Relaxed structures: Im-3m Cs(110) on P21/m MoTe2(001)

4 cells of Cs(110) on 5 of MoTe2(001), with [001] along [100]; the film is strained by +2.8% and +0.4% in the plane and −0.4% along its normal. The learned potential PET-MAD placed the film on the substrate, for up to three pairs of terminations. DFT then relaxed up to 6 Å on each side of the interface, with the rest of the substrate held and the rest of the film rigid, and the same atoms of each slab alone.

The interface (Cs12Mo20Te40), relaxed in r2SCAN+rVV10:
72
Lattice="0 6.3308 0 -17.4863 0 0 0 0 35.84" pbc="T T F"
Te -16.607 5.041 6.724
Te -13.11 5.041 6.724
Te -9.613 5.041 6.724
Te -6.115 5.041 6.724
Te -2.618 5.041 6.724
Te -14.861 1.897 7.295
Te -11.364 1.897 7.295
Te -7.867 1.897 7.295
Te -4.369 1.897 7.295
Te -0.872 1.897 7.295
Mo -14.86 4.376 8.675
Mo -11.363 4.376 8.675
Mo -7.865 4.376 8.675
Mo -4.368 4.376 8.675
Mo -0.871 4.376 8.675
Mo -16.612 0.332 8.875
Mo -13.115 0.332 8.875
Mo -9.618 0.332 8.875
Mo -6.121 0.332 8.875
Mo -2.623 0.332 8.875
Te -16.611 2.803 10.224
Te -13.113 2.803 10.224
Te -9.616 2.803 10.224
Te -6.119 2.803 10.224
Te -2.622 2.803 10.224
Te -14.863 5.999 10.824
Te -11.366 5.999 10.824
Te -7.869 5.999 10.824
Te -4.372 5.999 10.824
Te -0.874 5.999 10.824
Te -7.872 3.218 13.828
Te -11.348 3.26 13.837
Te -14.894 3.245 13.907
Te -0.875 3.225 13.9
Te -4.37 3.26 13.898
Te -16.645 0.036 14.408
Te -9.574 0.055 14.36
Te -6.159 0.053 14.398
Te -13.13 0.142 14.508
Te -2.608 0.075 14.508
Mo -13.077 3.908 15.798
Mo -9.574 3.91 15.791
Mo -6.2 3.908 15.803
Mo -11.151 1.607 15.947
Mo -16.655 3.905 15.868
Mo -2.59 3.902 15.856
Mo -15.087 1.598 16.018
Mo -7.872 1.605 16.011
Mo -4.513 1.596 15.989
Mo -0.782 1.61 16.055
Te -14.855 5.452 17.346
Te -11.297 5.497 17.287
Te -4.453 5.479 17.309
Te -7.883 5.472 17.354
Te -0.889 5.478 17.426
Te -13.107 2.142 17.796
Te -2.664 2.171 17.907
Te -9.595 2.313 17.982
Te -6.142 2.324 17.968
Te -16.641 2.357 18.072
Cs -3.099 4.67 20.546
Cs -12.046 4.204 20.588
Cs -16.385 6.016 20.57
Cs -7.745 0.453 20.747
Cs -12.714 0.736 25.193
Cs -3.971 0.736 25.193
Cs -17.086 3.901 25.193
Cs -8.343 3.901 25.193
Cs -17.085 0.734 29.525
Cs -8.341 0.734 29.525
Cs -12.713 3.9 29.525
Cs -3.97 3.9 29.525

The strained slab of Im-3m Cs(110) alone (Cs12), relaxed in r2SCAN+rVV10:
12
Lattice="0 6.3308 0 -17.4863 0 0 0 0 22.4" pbc="T T F"
Cs -17.209 0.888 6.864
Cs -8.466 0.888 6.864
Cs -12.837 4.054 6.864
Cs -4.094 4.054 6.864
Cs -12.837 0.888 11.203
Cs -4.094 0.888 11.203
Cs -17.209 4.054 11.203
Cs -8.466 4.054 11.203
Cs -17.207 0.887 15.536
Cs -8.464 0.887 15.536
Cs -12.836 4.052 15.536
Cs -4.093 4.052 15.536

The interface (Cs12Mo20Te40), relaxed in r2SCAN+rVV10:
72
Lattice="0 6.3308 0 -17.4863 0 0 0 0 35.84" pbc="T T F"
Te -14.863 3.628 6.721
Te -11.366 3.628 6.721
Te -7.869 3.628 6.721
Te -4.371 3.628 6.721
Te -0.874 3.628 6.721
Te -16.612 0.441 7.294
Te -13.115 0.441 7.294
Te -9.618 0.441 7.294
Te -6.12 0.441 7.294
Te -2.623 0.441 7.294
Mo -16.611 4.297 8.67
Mo -13.113 4.297 8.67
Mo -9.616 4.297 8.67
Mo -6.119 4.297 8.67
Mo -2.622 4.297 8.67
Mo -14.866 2.01 8.873
Mo -11.368 2.01 8.873
Mo -7.871 2.01 8.873
Mo -4.374 2.01 8.873
Mo -0.877 2.01 8.873
Te -14.87 5.863 10.22
Te -11.373 5.863 10.22
Te -7.876 5.863 10.22
Te -4.378 5.863 10.22
Te -0.881 5.863 10.22
Te -16.612 2.672 10.823
Te -13.115 2.672 10.823
Te -9.617 2.672 10.823
Te -6.12 2.672 10.823
Te -2.623 2.672 10.823
Te -16.616 6.328 13.816
Te -13.152 6.294 13.826
Te -9.605 6.3 13.899
Te -6.136 6.324 13.88
Te -2.638 6.279 13.894
Te -14.915 3.182 14.354
Te -7.861 3.196 14.391
Te -0.843 3.182 14.377
Te -11.37 3.102 14.48
Te -4.401 3.149 14.497
Mo -14.918 5.648 15.786
Mo -11.431 5.65 15.79
Mo -4.434 5.653 15.846
Mo -0.793 5.65 15.794
Mo -13.321 1.62 15.939
Mo -7.839 5.653 15.853
Mo -16.628 1.626 15.994
Mo -9.434 1.625 16.004
Mo -6.243 1.622 16.031
Mo -2.475 1.635 15.968
Te -16.607 4.085 17.345
Te -13.192 4.057 17.281
Te -9.646 4.103 17.328
Te -2.553 4.082 17.293
Te -6.131 4.076 17.412
Te -11.388 1.073 17.802
Te -4.345 1.069 17.877
Te -14.904 0.928 17.968
Te -0.865 0.904 17.959
Te -7.861 0.872 18.055
Cs -3.946 4.918 20.511
Cs -8.142 3.556 20.55
Cs -12.542 5.388 20.58
Cs -16.832 2.804 20.732
Cs -13.282 2.63 25.184
Cs -4.538 2.63 25.184
Cs -8.91 5.795 25.184
Cs -0.167 5.795 25.184
Cs -8.909 2.628 29.516
Cs -0.166 2.628 29.516
Cs -13.28 5.794 29.516
Cs -4.537 5.794 29.516
